Relaxed structures: Pm-3m RuAl(110) on P3221 SiO2(01-11)

8 cells of RuAl(110) on 3 of SiO2(01-11), with [1-12] along [1-213]; the film is strained by +0.2% and −0.6% in the plane and +0.3% along its normal. The learned potential PET-MAD placed the film on the substrate, for up to three pairs of terminations. DFT then relaxed up to 6 Å on each side of the interface, with the rest of the substrate held and the rest of the film rigid, and the same atoms of each slab alone.

The strained slab of Pm-3m RuAl(110) alone (48 Al and 48 Ru atoms), relaxed in r2SCAN+rVV10:
96
Lattice="-2.437 6.8404 0 -12.185 -6.8404 0 0 0 24" pbc="T T F"
Ru -9.986 -4.734 6.738
Ru -12.423 -3.024 6.738
Ru -7.549 -1.313 6.738
Ru -9.986 0.397 6.738
Ru -2.675 0.396 6.738
Ru -5.112 2.107 6.738
Ru -7.549 3.817 6.738
Ru -2.675 5.526 6.738
Al -12.423 -5.589 6.766
Al -7.549 -3.878 6.766
Al -9.986 -2.169 6.766
Al -12.423 -0.459 6.766
Al -5.112 -0.458 6.766
Al -7.549 1.252 6.766
Al -2.675 2.961 6.766
Al -5.112 4.672 6.766
Al -11.205 -3.879 8.83
Al -13.642 -2.169 8.83
Al -6.331 -2.169 8.83
Al -8.768 -0.459 8.83
Al -1.457 -0.459 8.83
Al -11.205 1.251 8.83
Al -3.894 1.251 8.83
Al -6.331 2.961 8.83
Ru -8.768 -3.024 8.856
Ru -11.205 -1.314 8.855
Ru -3.894 -1.314 8.856
Ru -13.642 0.396 8.855
Ru -6.331 0.396 8.855
Ru -8.768 2.106 8.856
Ru -1.457 2.106 8.855
Ru -3.894 3.816 8.856
Ru -9.986 -4.734 10.933
Ru -12.423 -3.024 10.933
Ru -7.549 -1.313 10.933
Ru -9.986 0.397 10.933
Ru -2.675 0.397 10.933
Ru -5.112 2.107 10.933
Ru -7.549 3.817 10.933
Ru -2.675 5.527 10.933
Al -12.423 -5.589 10.95
Al -7.549 -3.879 10.95
Al -9.986 -2.168 10.95
Al -12.423 -0.458 10.95
Al -5.112 -0.458 10.95
Al -7.549 1.252 10.95
Al -2.675 2.962 10.95
Al -5.112 4.672 10.95
Al -11.205 -3.878 13.042
Al -13.642 -2.168 13.042
Al -6.331 -2.168 13.042
Al -8.768 -0.458 13.042
Al -1.457 -0.458 13.042
Al -11.205 1.252 13.042
Al -3.894 1.252 13.042
Al -6.331 2.962 13.042
Ru -8.767 -3.023 13.058
Ru -11.204 -1.313 13.058
Ru -3.893 -1.312 13.058
Ru -13.641 0.398 13.058
Ru -6.33 0.398 13.058
Ru -8.767 2.108 13.058
Ru -1.456 2.108 13.058
Ru -3.893 3.818 13.058
Ru -9.987 -4.736 15.13
Ru -12.424 -3.026 15.13
Ru -7.55 -1.316 15.13
Ru -9.987 0.394 15.13
Ru -2.676 0.394 15.13
Ru -5.113 2.104 15.13
Ru -7.55 3.815 15.13
Ru -2.676 5.525 15.13
Al -12.424 -5.59 15.164
Al -7.55 -3.88 15.164
Al -9.987 -2.17 15.164
Al -12.424 -0.46 15.164
Al -5.113 -0.46 15.164
Al -7.55 1.251 15.164
Al -2.676 2.961 15.164
Al -5.113 4.671 15.164
Al -11.205 -3.881 17.204
Ru -8.768 -3.027 17.24
Al -13.642 -2.171 17.204
Al -6.331 -2.171 17.204
Ru -11.205 -1.317 17.24
Ru -3.894 -1.317 17.24
Al -8.768 -0.461 17.204
Al -1.457 -0.461 17.204
Ru -13.642 0.393 17.24
Ru -6.331 0.393 17.24
Al -11.205 1.249 17.204
Al -3.894 1.249 17.204
Ru -8.768 2.103 17.24
Ru -1.457 2.103 17.24
Al -6.331 2.96 17.204
Ru -3.894 3.813 17.24
